Relaxed structures: Im-3m Na(100) on Fm-3m ZrN(100)

5 cells of Na(100) on 8 of ZrN(100), with [012] along [001]; the film is strained by −2.1% and −2.1% in the plane and +3.5% along its normal. The learned potential PET-MAD placed the film on the substrate, for up to three pairs of terminations. DFT then relaxed up to 6 Å on each side of the interface, with the rest of the substrate held and the rest of the film rigid, and the same atoms of each slab alone.

The interface (N48Na30Zr48), relaxed in r2SCAN+rVV10:
126
Lattice="6.4773 6.4773 0 -6.4773 6.4773 0 0 0 38.4" pbc="T T F"
N -3.234 3.24 6.878
N 0.004 3.24 6.878
N -6.473 6.478 6.878
N -3.234 6.478 6.878
N 0.004 6.478 6.878
N 3.243 6.478 6.878
N -3.234 9.717 6.878
N 0.004 9.717 6.878
Zr -1.618 1.62 7.082
Zr 1.621 1.62 7.082
Zr -4.856 4.858 7.082
Zr -1.618 4.858 7.082
Zr 1.621 4.858 7.082
Zr 4.86 4.858 7.082
Zr -1.618 8.097 7.082
Zr 1.621 8.097 7.082
N -1.617 1.619 9.233
N -4.856 4.857 9.233
N -1.617 4.857 9.233
N 1.621 4.857 9.233
N -4.856 8.096 9.233
N -1.617 8.096 9.233
N 1.621 8.096 9.233
N -1.617 11.335 9.233
Zr -0.001 3.237 9.266
Zr 3.238 3.237 9.266
Zr -3.239 6.476 9.266
Zr 0 6.476 9.266
Zr 3.238 6.476 9.266
Zr 6.477 6.476 9.266
Zr -0.001 9.715 9.266
Zr 3.238 9.715 9.266
N 0 0 11.543
Zr -1.619 1.619 11.543
Zr 1.619 1.619 11.543
N -3.239 3.239 11.543
N 0 3.239 11.543
N 3.239 3.239 11.543
Zr -4.858 4.858 11.543
Zr -1.619 4.858 11.543
Zr 1.619 4.858 11.543
Zr 4.858 4.858 11.543
N -3.239 6.477 11.543
N 0 6.477 11.543
N 3.239 6.477 11.543
Zr -1.619 8.097 11.543
Zr 1.619 8.097 11.543
N 0 9.716 11.543
Zr 0 0 13.833
N -1.619 1.619 13.833
N 1.619 1.619 13.833
Zr -3.239 3.239 13.833
Zr 0 3.239 13.833
Zr 3.239 3.239 13.833
N -4.858 4.858 13.833
N -1.619 4.858 13.833
N 1.619 4.858 13.833
N 4.858 4.858 13.833
Zr -3.239 6.477 13.833
Zr 0 6.477 13.833
Zr 3.239 6.477 13.833
N -1.619 8.097 13.833
N 1.619 8.097 13.833
Zr 0 9.716 13.833
Zr -1.628 1.631 16.083
Zr 1.612 1.618 16.058
Zr -1.618 4.852 16.088
Zr 1.607 4.864 16.082
Zr 4.859 4.864 16.06
Zr -1.609 8.089 16.071
Zr 1.618 8.102 16.089
Zr 1.624 11.329 16.082
N -0.001 0.001 16.197
N -3.242 3.242 16.214
N 0.003 3.236 16.206
N 3.239 3.238 16.186
N -3.239 6.48 16.197
N -0.001 6.478 16.206
N 3.236 6.476 16.195
N -0.005 9.722 16.206
Zr 0.001 0.001 18.342
Zr -3.244 6.496 18.341
Zr 3.244 6.464 18.339
Zr -3.23 9.706 18.325
Zr -3.244 3.249 18.371
Zr 0.016 3.221 18.357
N 1.63 4.849 18.425
N -4.863 4.873 18.436
N -1.615 4.856 18.422
N 4.852 4.862 18.362
Zr -0.008 6.482 18.359
N -4.856 8.095 18.36
N -1.628 8.103 18.421
N 1.609 8.104 18.427
N 4.855 8.091 18.434
Zr -0.028 9.737 18.358
Na 1.846 4.744 20.927
Na -4.803 5.154 21.048
Na 4.778 7.915 20.987
Na 1.395 8.172 20.998
Na -1.444 4.868 21.089
Na -2.024 8.075 21.388
Na -1.286 11.253 22.242
Na 1.035 2.033 22.582
Na 3.247 9.686 23.468
Na 2.164 6.27 23.649
Na 0.241 8.82 24.782
Na -0.577 4.777 24.908
Na -4.364 6.093 24.872
Na 3.279 3.32 25.002
Na 5.021 7.246 25.05
Na 0.747 2.151 27.085
Na -3.139 3.446 27.085
Na 2.043 6.037 27.085
Na -1.844 7.333 27.085
Na -0.548 11.219 27.085
Na 3.34 3.445 29.217
Na -0.547 4.741 29.217
Na -4.433 6.036 29.217
Na 4.635 7.332 29.217
Na 0.749 8.627 29.217
Na 0.756 2.151 31.452
Na -3.13 3.446 31.452
Na 2.051 6.037 31.452
Na -1.835 7.333 31.452
Na -0.539 11.219 31.452

The strained slab of Im-3m Na(100) alone (Na30), relaxed in r2SCAN+rVV10:
30
Lattice="6.4773 6.4773 0 -6.4773 6.4773 0 0 0 24" pbc="T T F"
Na 3.319 3.473 6.558
Na -0.568 4.768 6.558
Na -4.454 6.064 6.558
Na 4.614 7.359 6.558
Na 0.728 8.654 6.558
Na 0.721 2.177 8.793
Na -3.165 3.473 8.793
Na 2.017 6.064 8.793
Na -1.869 7.359 8.793
Na -0.574 11.246 8.793
Na 3.31 3.473 10.934
Na -0.577 4.768 10.934
Na -4.463 6.064 10.934
Na 4.605 7.359 10.934
Na 0.719 8.655 10.934
Na 0.718 2.179 13.075
Na -3.168 3.474 13.075
Na 2.014 6.065 13.075
Na -1.873 7.361 13.075
Na -0.577 11.247 13.075
Na 3.311 3.473 15.207
Na -0.575 4.769 15.207
Na -4.462 6.064 15.207
Na 4.606 7.36 15.207
Na 0.72 8.655 15.207
Na 0.727 2.179 17.442
Na -3.159 3.474 17.442
Na 2.022 6.065 17.442
Na -1.864 7.361 17.442
Na -0.568 11.247 17.442
